Relaxed structures from a DFT study of interstitial O in amorphous In-Ga-Zn oxide (In:Ga:Zn = 2:1:1)

They can include metastable forms and reference structures, such as a clean host or a free molecule. Learned potentials proposed many of the starting structures, and made any amorphous part.

A periodic cell (Ga18In36O100Zn18), relaxed in r2SCAN:
172
Lattice="13.1901 0 0 0 13.1901 0 0 0 13.1901" pbc="T T T"
O 12.93 12.943 0.028
O 1.937 1.362 0.089
O 6.493 4.103 0.128
O 4.4 6.499 0.138
In 7.021 2.074 0.207
O 9.856 11.433 0.249
O 10.94 1.779 0.328
O 1.204 10.361 0.336
O 2.835 4.3 0.505
Ga 9.301 4.86 0.54
In 5.662 11.515 0.491
O 11.115 4.954 0.707
In 9.836 9.494 0.73
Zn 4.73 4.551 0.774
O 4.795 2.288 0.971
Zn 7.131 7.294 0.962
O 11.836 8.807 1.091
Ga 1.915 2.913 1.164
O 0.099 3.268 1.166
O 4.17 10.193 1.157
O 8.654 3.213 1.26
O 2.011 7.169 1.422
In 3.918 8.144 1.463
Zn 12.36 1.572 1.615
In 0.505 11.861 1.672
O 8.261 5.827 1.839
Zn 9.79 1.829 1.988
O 8.512 8.521 1.971
O 7.144 11.283 1.988
O 4.418 12.872 1.957
O 7.1 1.045 2.075
Ga 5.264 1.242 2.4
O 5.858 7.899 2.432
In 11.98 4.569 2.581
O 9.766 0.028 2.704
O 2.455 2.452 2.847
In 7.389 4.082 2.76
O 5.44 4.757 2.829
Zn 6.915 9.531 2.81
Ga 8.004 12.745 2.756
O 13.116 0.375 2.892
Ga 12.063 9.112 2.949
O 12.192 10.933 2.854
O 1.937 11.296 3
O 11.195 2.704 3.06
Ga 3.538 12.055 3.34
In 1.708 6.763 3.446
In 9.13 7.008 3.421
O 3.305 8.23 3.547
O 0.524 4.987 3.646
O 10.819 5.871 3.75
O 0.032 8.011 3.812
Zn 1.35 1.296 3.948
In 3.774 3.654 3.922
In 11.414 12.63 3.943
O 5.199 2.085 3.977
In 5.16 6.634 3.974
O 10.527 8.599 4.001
O 4.681 10.832 4.118
O 8.277 3.009 4.272
O 3.331 5.626 4.311
O 7.565 12.937 4.574
O 7.362 9.804 4.707
O 2.724 13.183 4.697
Zn 10.213 2.778 4.774
O 7.432 6.605 4.771
Zn 1.291 11.609 4.829
Ga 3.749 9.378 4.929
Zn 9.334 9.741 5.045
In 11.913 7.094 5.213
In 6.762 1.951 5.332
O 10.336 11.316 5.291
O 10.668 0.923 5.424
In 6.174 11.538 5.423
O 0.701 2.107 5.566
In 0.419 4.153 5.58
O 4.893 7.969 5.638
O 12.9 12.297 5.618
O 2.214 10.125 5.67
O 3.197 3.087 5.885
O 11.554 3.681 5.948
O 5.312 0.25 6.23
O 6.042 3.826 6.243
In 7.028 8.307 6.188
In 9.152 12.869 6.188
Zn 12.389 1.183 6.35
O 0.359 6.131 6.279
Zn 7.396 5.261 6.438
In 3.301 0.988 6.52
O 10.479 6.46 6.609
O 12.174 8.713 6.788
O 4.723 10.434 6.772
In 11.945 10.817 6.782
O 8.915 9.042 6.897
O 7.87 1.248 6.982
O 8.846 4.123 7.004
Ga 4.397 3.835 7.095
Ga 10.59 4.714 7.116
O 7.56 11.658 7.107
Zn 0.664 7.607 7.506
O 6.596 6.788 7.563
O 5.578 9.559 7.599
In 4.461 7.406 7.722
In 2.421 10.531 7.668
Zn 10.345 7.939 7.776
O 2.508 8.29 7.915
O 10.388 11.92 7.915
O 2.515 12.752 7.947
In 6.375 0.006 8.004
O 3.995 5.359 8.03
O 4.292 2.249 8.102
O 12.672 1.097 8.242
O 0.255 10.895 8.352
In 8.243 2.7 8.455
In 8.731 10.434 8.52
O 11.291 4.434 8.821
Zn 0.6 12.868 8.763
O 9.97 1.658 8.931
O 10.604 9.326 9.278
Ga 10.059 13.083 9.328
O 9.177 6.988 9.423
Zn 7.24 7.214 9.386
In 11.874 2.514 9.504
O 0.373 7.875 9.505
O 6.652 1.441 9.551
O 5.38 12.208 9.552
O 7.386 9.261 9.674
Zn 12.574 9.685 9.653
O 3.109 10.451 9.65
O 8.482 12.198 9.745
Ga 4.926 2.191 9.819
O 8.085 4.21 9.767
O 4.654 8.2 9.79
In 5.397 10.132 9.762
Zn 4.228 5.26 9.96
In 3.217 12.502 10.139
In 2.474 8.356 10.184
In 9.902 5.139 10.319
O 5.999 6.31 10.619
Ga 10.099 8.109 10.615
O 1.182 12.833 10.623
O 5.091 3.734 10.707
O 3.784 1.192 10.808
O 3.057 6.422 10.926
Ga 13.051 6.739 10.94
O 10.929 0.175 10.951
O 11.254 6.733 11.041
In 7.039 12.925 11.045
O 13.12 2.271 11.234
O 10.663 3.291 11.236
In 6.909 4.653 11.387
O 12.229 10.044 11.572
O 0.446 5.198 11.734
Ga 4.897 7.443 11.723
Zn 7.522 9.363 11.697
O 6.441 10.959 11.777
O 8.319 1.306 11.941
Ga 10.102 1.627 11.924
Ga 0.722 0.793 11.955
O 8.763 5.452 12.123
O 0.831 7.825 12.1
O 9.284 8.767 12.071
O 3.446 8.871 12.055
In 11.427 11.845 12.277
O 3.577 12 12.294
In 12.32 3.78 12.538
O 6.357 8.202 12.68
O 5.965 0.281 12.752
In 2.159 6.081 12.828
In 3.905 0.872 12.867
Ga 2.958 10.402 12.937
Ga 13.132 9.141 12.955

A periodic cell (Ga18In36O100Zn18), relaxed in HSE06:
172
Lattice="13.1901 0 0 0 13.1901 0 0 0 13.1901" pbc="T T T"
O 12.969 12.918 0.014
O 1.957 1.386 0.067
O 6.477 4.075 0.081
O 4.394 6.518 0.147
In 7.02 2.066 0.199
O 10.917 1.698 0.346
O 9.895 11.398 0.293
O 1.216 10.357 0.359
O 2.836 4.309 0.485
Ga 9.287 4.847 0.537
In 5.666 11.516 0.498
O 11.104 4.93 0.695
In 9.847 9.46 0.716
Zn 4.733 4.553 0.767
O 4.799 2.271 0.969
Zn 7.116 7.295 0.967
O 0.1 3.276 1.148
O 11.837 8.815 1.105
O 4.188 10.168 1.121
Ga 1.919 2.925 1.15
O 8.63 3.213 1.264
O 2.03 7.161 1.431
In 3.915 8.144 1.485
Zn 12.346 1.609 1.644
In 0.506 11.868 1.681
O 8.261 5.816 1.846
Zn 9.77 1.814 1.983
O 8.516 8.508 1.961
O 7.138 11.28 1.991
O 4.436 12.866 1.976
O 7.117 1.03 2.058
Ga 5.29 1.234 2.392
O 5.849 7.894 2.443
In 11.956 4.593 2.568
O 9.764 0.019 2.735
O 2.448 2.48 2.839
In 7.397 4.083 2.774
O 5.457 4.752 2.836
Zn 6.932 9.524 2.813
Ga 8.006 12.732 2.759
O 13.108 0.38 2.895
O 12.221 10.933 2.879
O 11.173 2.734 3.04
Ga 12.06 9.116 2.959
O 1.946 11.339 2.998
In 1.701 6.766 3.438
In 9.123 7.012 3.415
Ga 3.543 12.082 3.363
O 0.484 5.018 3.636
O 3.295 8.233 3.557
O 10.816 5.899 3.739
O 0.025 8.009 3.817
In 3.786 3.638 3.922
In 11.419 12.621 3.949
Zn 1.352 1.321 3.954
O 5.227 2.085 3.963
In 5.149 6.629 3.968
O 10.517 8.605 3.998
O 4.675 10.85 4.134
O 8.263 3.01 4.282
O 3.331 5.613 4.269
O 7.566 12.921 4.575
O 2.727 0.016 4.712
O 7.363 9.797 4.712
Zn 10.211 2.765 4.767
O 7.437 6.615 4.768
Zn 1.294 11.614 4.827
Ga 3.754 9.386 4.93
Zn 9.339 9.744 5.066
In 11.904 7.109 5.215
In 6.758 1.962 5.348
O 10.342 11.32 5.306
O 10.673 0.915 5.424
In 6.185 11.534 5.423
O 0.659 2.166 5.534
In 0.346 4.184 5.557
O 4.887 7.957 5.628
O 12.899 12.294 5.623
O 2.231 10.144 5.681
O 3.234 3.043 5.869
O 11.511 3.704 5.945
O 5.341 0.246 6.248
O 6.032 3.821 6.249
In 7.023 8.301 6.178
In 9.154 12.871 6.176
O 0.334 6.137 6.28
Zn 12.398 1.189 6.35
Zn 7.376 5.261 6.45
In 3.344 0.97 6.531
O 10.496 6.465 6.621
O 12.168 8.735 6.785
O 4.757 10.421 6.758
In 11.946 10.833 6.795
O 8.896 9.041 6.907
O 7.883 1.249 6.978
O 8.825 4.137 7.042
Ga 4.386 3.825 7.094
Ga 10.566 4.723 7.132
O 7.577 11.659 7.099
Zn 0.652 7.616 7.511
O 6.583 6.799 7.554
O 5.582 9.554 7.567
In 4.452 7.401 7.699
In 2.406 10.542 7.669
Zn 10.337 7.948 7.775
O 2.507 8.294 7.904
O 10.384 11.914 7.928
O 2.532 12.75 7.941
O 3.987 5.362 8.009
In 6.411 13.178 8.009
O 4.277 2.25 8.106
O 12.687 1.122 8.243
O 0.253 10.907 8.356
In 8.26 2.685 8.464
In 8.731 10.435 8.517
O 11.266 4.411 8.832
Zn 0.623 12.892 8.761
O 9.974 1.643 8.954
O 10.595 9.314 9.287
Ga 10.046 13.069 9.344
O 9.156 6.968 9.437
Zn 7.222 7.227 9.379
O 6.655 1.427 9.536
In 11.868 2.508 9.512
O 0.395 7.89 9.53
O 5.397 12.188 9.542
O 3.125 10.457 9.623
O 7.383 9.276 9.669
Zn 12.567 9.697 9.671
In 5.4 10.121 9.718
O 8.462 12.197 9.734
Ga 4.936 2.184 9.808
O 8.103 4.162 9.8
O 4.659 8.197 9.754
Zn 4.216 5.268 9.945
In 3.236 12.494 10.142
In 2.496 8.354 10.153
In 9.895 5.124 10.333
O 5.985 6.314 10.618
Ga 10.083 8.089 10.61
O 1.219 12.866 10.611
O 5.098 3.74 10.659
O 3.828 1.169 10.809
O 3.063 6.437 10.934
O 10.906 0.149 10.967
O 11.255 6.725 11.013
Ga 13.052 6.751 10.956
In 7.032 12.915 11.051
O 13.107 2.261 11.237
O 10.672 3.282 11.263
In 6.898 4.66 11.367
O 12.241 10.07 11.592
O 0.453 5.203 11.728
Ga 4.884 7.445 11.726
Zn 7.51 9.366 11.694
O 6.45 10.971 11.797
O 8.314 1.294 11.944
Ga 10.098 1.617 11.933
Ga 0.736 0.796 11.954
O 3.433 8.884 12.009
O 8.754 5.442 12.124
O 0.801 7.808 12.146
O 9.282 8.772 12.06
In 11.429 11.856 12.312
O 3.567 12.002 12.298
In 12.339 3.79 12.525
O 6.356 8.189 12.665
O 5.964 0.275 12.756
In 2.162 6.093 12.831
In 3.913 0.866 12.862
Ga 2.959 10.397 12.928
Ga 13.134 9.156 12.968

A periodic cell (Ga18In36O100Zn18, charge -1, net moment 1 μB), relaxed in r2SCAN:
172
Lattice="13.1901 0 0 0 13.1901 0 0 0 13.1901" pbc="T T T"
O 12.927 12.959 0.02
O 1.938 1.382 0.082
O 6.481 4.114 0.1
O 4.389 6.516 0.126
In 7.012 2.093 0.223
O 1.191 10.373 0.328
O 9.892 11.453 0.267
O 10.904 1.766 0.351
O 2.822 4.323 0.521
Ga 9.282 4.855 0.546
In 5.668 11.538 0.509
O 11.098 4.945 0.717
In 9.819 9.517 0.749
Zn 4.728 4.568 0.767
O 4.778 2.314 0.982
Zn 7.128 7.315 0.973
O 11.824 8.823 1.096
O 4.162 10.209 1.144
Ga 1.907 2.926 1.165
O 0.087 3.27 1.166
O 8.625 3.224 1.294
O 2.008 7.184 1.429
In 3.904 8.166 1.474
Zn 12.337 1.583 1.621
In 0.49 11.873 1.661
O 8.255 5.838 1.837
O 4.402 12.89 1.931
Zn 9.758 1.829 2.015
O 8.498 8.539 1.985
O 7.152 11.28 1.994
O 7.084 1.037 2.084
Ga 5.25 1.252 2.399
O 5.846 7.904 2.426
In 11.968 4.568 2.593
O 9.736 0.032 2.743
O 2.439 2.449 2.847
In 7.396 4.119 2.821
O 5.437 4.765 2.833
Zn 6.866 9.549 2.842
Ga 7.973 12.738 2.794
O 13.105 0.384 2.888
O 12.196 10.941 2.866
Ga 12.056 9.12 2.952
O 1.933 11.319 2.972
O 11.176 2.705 3.075
Ga 3.552 12.035 3.315
In 9.129 7.024 3.418
In 1.707 6.785 3.455
O 0.52 4.992 3.639
O 3.306 8.249 3.571
O 10.81 5.871 3.76
O 0.015 8.003 3.8
In 3.765 3.654 3.909
In 11.409 12.64 3.949
Zn 1.36 1.266 3.95
O 5.181 2.081 3.981
In 5.128 6.65 3.966
O 10.528 8.604 4.004
O 4.72 10.796 4.007
O 8.266 2.977 4.286
O 3.308 5.618 4.292
O 7.512 12.905 4.604
O 7.458 6.563 4.75
O 7.362 9.787 4.722
O 2.742 13.16 4.696
Zn 10.205 2.776 4.807
Zn 1.277 11.586 4.804
Ga 3.743 9.42 4.985
Zn 9.323 9.741 5.046
In 11.918 7.092 5.218
In 6.743 1.899 5.34
O 10.339 11.31 5.286
O 10.66 0.92 5.441
In 6.093 11.471 5.492
O 0.722 2.094 5.569
In 0.46 4.149 5.57
O 4.91 7.936 5.619
O 2.054 10.027 5.621
O 12.897 12.312 5.609
O 3.199 3.11 5.88
O 11.594 3.671 5.951
In 7.056 8.266 6.199
In 9.134 12.843 6.175
O 5.319 0.272 6.265
O 6.069 3.775 6.278
O 0.38 6.133 6.266
Zn 12.394 1.185 6.35
Zn 7.429 5.218 6.434
In 3.299 0.994 6.523
O 10.507 6.447 6.629
O 4.438 10.536 6.574
O 12.184 8.709 6.79
In 11.957 10.817 6.774
O 8.955 9.033 6.899
O 7.889 1.228 6.99
O 8.898 4.08 6.972
Ga 4.406 3.848 7.096
Ga 10.629 4.701 7.122
O 7.549 11.636 7.114
Zn 0.703 7.626 7.482
O 6.665 6.693 7.554
O 5.8 9.322 7.641
In 2.455 10.544 7.596
In 4.522 7.441 7.709
Zn 10.372 7.938 7.786
O 2.535 8.284 7.91
O 10.386 11.914 7.91
O 2.505 12.771 7.948
In 6.405 -0.001 8.026
O 4.02 5.388 8.012
O 4.246 2.274 8.11
O 12.669 1.093 8.247
O 0.251 10.903 8.344
In 8.244 2.7 8.441
In 8.736 10.421 8.517
O 11.314 4.432 8.833
Zn 0.609 12.862 8.757
O 9.973 1.668 8.941
O 10.612 9.327 9.293
Ga 10.055 13.088 9.314
O 9.194 6.987 9.43
Zn 7.257 7.215 9.367
In 11.878 2.508 9.513
O 0.38 7.878 9.5
O 6.64 1.455 9.552
Zn 12.584 9.685 9.641
In 5.434 10.102 9.581
O 3.118 10.45 9.604
O 5.404 12.181 9.563
O 8.096 4.217 9.746
O 7.445 9.262 9.738
O 8.463 12.226 9.712
Ga 4.909 2.199 9.812
O 4.655 8.207 9.838
Zn 4.228 5.292 9.945
In 3.226 12.48 10.135
In 2.486 8.369 10.158
In 9.911 5.14 10.321
O 6.01 6.325 10.62
Ga 10.097 8.114 10.631
O 1.185 12.832 10.624
O 5.079 3.75 10.685
O 3.781 1.182 10.797
O 10.915 0.175 10.948
O 3.022 6.42 10.903
Ga 13.056 6.74 10.931
O 11.258 6.734 11.047
In 7.05 12.931 11.066
O 13.118 2.273 11.242
O 10.664 3.289 11.246
In 6.906 4.651 11.361
O 12.236 10.044 11.564
O 0.446 5.195 11.726
Ga 4.907 7.475 11.723
Zn 7.523 9.391 11.728
Ga 0.732 0.797 11.95
O 8.312 1.326 11.949
Ga 10.097 1.625 11.932
O 6.529 11.016 11.859
O 8.764 5.433 12.118
O 0.802 7.811 12.122
O 9.289 8.758 12.098
O 3.398 8.86 12.07
In 11.441 11.843 12.26
O 3.567 12.009 12.287
In 12.318 3.795 12.539
O 6.352 8.225 12.695
O 5.951 0.322 12.753
In 2.163 6.107 12.823
In 3.902 0.883 12.862
Ga 2.95 10.411 12.927
Ga 13.122 9.143 12.959

A periodic cell (Ga18In36O100Zn18, charge -1, net moment 1 μB), relaxed in HSE06:
172
Lattice="13.1901 0 0 0 13.1901 0 0 0 13.1901" pbc="T T T"
O 12.975 12.941 0.006
O 1.959 1.411 0.056
O 6.462 4.091 0.061
O 4.381 6.536 0.132
In 7.013 2.096 0.221
O 1.215 10.37 0.345
O 10.894 1.699 0.367
O 9.994 11.426 0.365
O 2.817 4.337 0.504
Ga 9.267 4.847 0.543
In 5.69 11.573 0.569
O 11.087 4.925 0.7
In 9.833 9.485 0.724
Zn 4.725 4.566 0.763
O 4.763 2.311 0.994
Zn 7.11 7.323 0.96
O 0.09 3.279 1.147
O 11.834 8.832 1.107
O 4.196 10.187 1.101
Ga 1.913 2.939 1.156
O 8.604 3.229 1.302
O 2.022 7.188 1.424
In 3.905 8.172 1.483
Zn 12.333 1.616 1.648
In 0.495 11.876 1.666
O 8.253 5.83 1.839
Zn 9.748 1.821 2.005
O 8.504 8.525 1.959
O 4.428 12.886 1.964
O 7.097 1.029 2.073
O 7.147 11.291 2.059
Ga 5.271 1.257 2.394
O 5.841 7.898 2.429
In 11.942 4.592 2.574
O 9.735 0.039 2.786
O 2.429 2.474 2.843
In 7.408 4.127 2.842
O 5.454 4.754 2.849
Zn 6.895 9.533 2.847
Ga 7.978 12.746 2.824
O 13.097 0.385 2.891
O 12.247 10.938 2.909
Ga 12.055 9.123 2.959
O 1.951 11.368 2.964
O 11.159 2.736 3.056
In 1.694 6.784 3.43
In 9.125 7.029 3.402
Ga 3.558 12.072 3.355
O 0.476 5.022 3.623
O 3.294 8.244 3.565
O 10.805 5.9 3.741
O 0.009 7.998 3.805
In 3.775 3.63 3.919
In 5.099 6.639 3.941
Zn 1.359 1.292 3.959
O 5.203 2.068 3.985
O 10.516 8.612 3.995
O 4.708 10.814 4.039
In 11.414 12.631 3.955
O 3.293 5.597 4.238
O 8.251 2.982 4.304
O 7.511 12.91 4.629
O 7.477 6.567 4.74
O 7.365 9.777 4.73
O 2.742 13.184 4.718
Zn 10.204 2.759 4.795
Zn 1.262 11.584 4.784
Ga 3.74 9.417 4.974
Zn 9.331 9.743 5.069
In 11.903 7.104 5.214
O 10.341 11.317 5.301
O 10.665 0.911 5.446
In 6.744 1.897 5.364
O 0.668 2.157 5.53
In 0.371 4.18 5.54
In 6.108 11.458 5.502
O 4.896 7.911 5.588
O 2.068 10.047 5.614
O 12.894 12.308 5.615
O 3.234 3.051 5.87
O 11.538 3.696 5.948
In 7.06 8.235 6.168
In 9.139 12.847 6.175
O 5.351 0.246 6.31
O 6.057 3.76 6.282
O 0.343 6.133 6.268
Zn 12.403 1.188 6.353
Zn 7.405 5.204 6.446
In 3.353 0.965 6.541
O 10.518 6.453 6.638
O 4.443 10.527 6.586
O 12.172 8.731 6.782
In 11.954 10.832 6.785
O 8.934 9.028 6.91
O 7.901 1.223 7.005
O 8.871 4.092 7.023
Ga 4.396 3.824 7.096
Ga 10.597 4.711 7.138
O 7.562 11.626 7.11
O 6.644 6.694 7.539
Zn 0.683 7.629 7.479
O 5.792 9.295 7.553
In 2.431 10.552 7.581
In 4.502 7.414 7.658
Zn 10.362 7.947 7.783
O 2.524 8.279 7.881
O 10.383 11.908 7.924
O 2.523 12.762 7.942
O 4.003 5.375 7.987
O 4.242 2.265 8.118
In 6.453 13.157 8.061
O 12.688 1.118 8.249
O 0.244 10.912 8.344
In 8.261 2.68 8.463
In 8.731 10.419 8.518
O 11.285 4.416 8.844
Zn 0.633 12.884 8.756
O 9.983 1.656 8.966
O 10.599 9.316 9.3
Ga 10.047 13.076 9.327
O 9.16 6.974 9.447
Zn 7.226 7.233 9.355
In 5.391 10.072 9.432
In 11.877 2.509 9.516
O 0.397 7.89 9.519
O 6.643 1.435 9.556
O 3.125 10.45 9.56
O 5.438 12.129 9.59
O 7.4 9.299 9.723
Zn 12.577 9.695 9.655
O 8.437 12.241 9.684
Ga 4.922 2.188 9.807
O 8.107 4.167 9.787
O 4.648 8.186 9.763
Zn 4.214 5.292 9.926
In 2.501 8.361 10.114
In 3.249 12.461 10.142
In 9.896 5.128 10.334
O 5.082 3.753 10.647
O 5.989 6.326 10.611
Ga 10.077 8.097 10.626
O 1.222 12.856 10.612
O 3.806 1.16 10.786
O 3.035 6.436 10.911
Ga 13.052 6.752 10.942
O 10.89 0.142 10.967
O 11.254 6.727 11.015
In 7.074 12.923 11.106
O 13.104 2.263 11.24
O 10.676 3.283 11.269
In 6.889 4.664 11.347
O 12.257 10.069 11.579
O 0.451 5.2 11.714
Ga 4.882 7.475 11.71
Zn 7.491 9.403 11.712
Ga 0.751 0.802 11.944
Ga 10.105 1.618 11.942
O 8.319 1.321 11.967
O 3.393 8.882 12.002
O 6.711 11.097 12.039
O 8.75 5.428 12.12
O 9.282 8.78 12.076
O 0.775 7.794 12.159
In 11.459 11.852 12.291
O 3.57 12.016 12.284
In 12.338 3.805 12.526
O 6.342 8.207 12.658
O 5.936 0.356 12.755
In 3.908 0.894 12.847
In 2.163 6.119 12.821
Ga 2.968 10.411 12.912
Ga 13.135 9.158 12.97

A periodic cell (Ga18In36O100Zn18, charge -1, net moment 1 μB), relaxed in r2SCAN:
172
Lattice="13.1901 0 0 0 13.1901 0 0 0 13.1901" pbc="T T T"
O 12.953 13.021 0.029
O 1.956 1.352 0.138
O 4.356 6.515 0.186
In 7.012 2.12 0.271
O 1.286 10.383 0.301
O 10.037 11.579 0.338
O 10.79 1.766 0.435
O 2.784 4.283 0.427
Ga 9.189 4.813 0.59
In 9.8 9.636 0.634
In 5.772 11.557 0.635
Zn 4.694 4.495 0.743
O 11.024 4.926 0.748
Zn 7.146 7.317 0.979
O 4.798 2.286 1.061
O 0.055 3.241 1.149
O 11.83 8.91 1.052
O 4.245 10.148 1.114
Ga 1.883 2.924 1.176
O 8.5 3.266 1.436
O 2.029 7.178 1.463
In 3.943 8.143 1.537
Zn 12.283 1.531 1.589
In 0.591 11.928 1.629
O 8.219 5.856 1.875
O 8.563 8.57 1.876
O 4.506 12.865 2.046
O 7.158 0.938 2.075
Zn 9.671 1.871 2.137
O 7.221 11.229 2.129
Ga 5.365 1.247 2.461
O 5.896 7.878 2.499
In 11.989 4.503 2.576
O 5.255 4.732 2.664
O 9.781 0.041 2.842
O 13.16 0.425 2.883
O 2.435 2.454 2.854
Ga 12.139 9.194 2.897
Zn 6.979 9.479 2.901
O 12.344 11.002 2.886
O 2.023 11.324 2.945
Ga 8.04 12.699 2.88
O 11.168 2.692 3.14
In 7.292 4.215 3.066
In 9.399 7.087 3.163
Ga 3.59 12.084 3.42
In 1.679 6.736 3.484
O 0.579 4.908 3.573
O 3.335 8.173 3.599
O 10.984 5.917 3.72
O 0.085 8.071 3.774
In 3.779 3.642 3.88
O 10.629 8.691 3.947
Zn 1.358 1.3 3.995
O 5.38 2.206 3.978
In 5.04 6.575 3.954
In 11.485 12.674 3.984
O 4.71 10.821 4.181
O 8.285 2.874 4.333
O 3.25 5.587 4.428
O 2.755 0.002 4.723
O 6.713 5.51 4.732
Zn 1.256 11.535 4.724
O 7.539 12.876 4.682
O 7.398 9.816 4.783
Zn 10.186 2.765 4.875
O 8.306 6.96 4.925
Ga 3.774 9.376 4.931
Zn 9.386 9.714 5.064
In 11.948 7.181 5.191
O 10.383 11.306 5.306
In 6.809 1.795 5.432
O 10.719 0.922 5.497
In 0.476 4.205 5.546
O 0.822 2.162 5.64
O 5.002 8.047 5.63
O 2.224 10.108 5.604
In 6.123 11.446 5.612
O 12.964 12.294 5.594
O 3.45 3.001 5.848
O 11.661 3.608 6.042
O 0.476 6.209 6.131
In 7.184 8.209 6.142
In 9.191 12.814 6.206
O 5.356 0.241 6.349
Zn 12.374 1.431 6.415
Zn 7.407 5.123 6.535
In 3.314 0.949 6.568
O 10.746 6.448 6.741
O 12.203 8.773 6.755
In 11.982 10.877 6.791
O 6.307 3.423 6.897
O 8.98 4.101 6.97
O 8.98 9.068 6.95
O 4.769 10.445 7.048
O 7.975 1.12 7.075
Ga 4.49 3.661 7.217
Ga 10.696 4.697 7.185
O 7.564 11.568 7.196
Zn 0.624 7.668 7.444
O 6.6 6.757 7.503
In 4.343 7.229 7.472
In 2.475 10.579 7.578
Zn 10.382 7.95 7.793
O 2.454 8.266 7.765
O 3.977 5.256 7.967
O 10.414 11.965 7.954
O 2.514 12.741 7.975
In 6.467 13.146 8.128
O 4.04 2.175 8.24
O 12.656 1.131 8.29
O 0.273 10.93 8.344
In 8.117 2.759 8.394
In 8.812 10.463 8.582
Zn 0.624 12.903 8.761
O 11.35 4.473 8.913
O 9.919 1.78 8.972
In 5.29 10.13 9.071
Ga 10.026 0.009 9.307
Zn 7.141 7.286 9.341
O 4.673 8.183 9.298
O 10.641 9.336 9.284
O 9.099 7.044 9.464
O 0.401 7.897 9.494
O 6.604 1.458 9.598
In 11.851 2.528 9.575
O 7.25 9.368 9.558
Zn 12.625 9.717 9.643
O 3.067 10.441 9.586
O 8.073 4.307 9.695
O 5.426 12.136 9.669
O 8.465 12.286 9.72
Ga 4.87 2.159 9.869
Zn 4.202 5.325 9.908
In 2.568 8.35 10.015
In 3.244 12.465 10.195
In 9.88 5.17 10.342
O 5.08 3.79 10.569
O 5.925 6.413 10.63
Ga 10.08 8.137 10.621
O 1.192 12.862 10.635
O 10.912 0.258 10.945
O 3.756 1.175 10.893
O 3.085 6.485 10.918
Ga 13.053 6.802 10.94
O 11.246 6.777 11.046
In 7.081 12.928 11.153
O 13.123 2.319 11.287
O 10.646 3.324 11.301
In 6.875 4.697 11.303
O 12.277 10.104 11.547
Zn 7.379 9.397 11.588
O 0.433 5.252 11.738
Ga 4.884 7.448 11.833
O 3.571 8.902 11.874
Ga 0.777 0.85 11.955
O 8.286 1.383 11.963
Ga 10.067 1.659 11.98
O 9.229 8.923 11.978
O 8.731 5.435 12.147
O 0.834 7.849 12.133
O 6.894 11.118 12.164
In 11.498 11.918 12.218
O 3.599 11.995 12.313
In 12.298 3.858 12.551
O 6.367 8.212 12.699
O 5.947 0.337 12.809
In 2.144 6.12 12.838
In 3.922 0.854 12.945
Ga 13.16 9.205 12.944
Ga 3.053 10.36 12.887
O 6.419 4.089 13.173
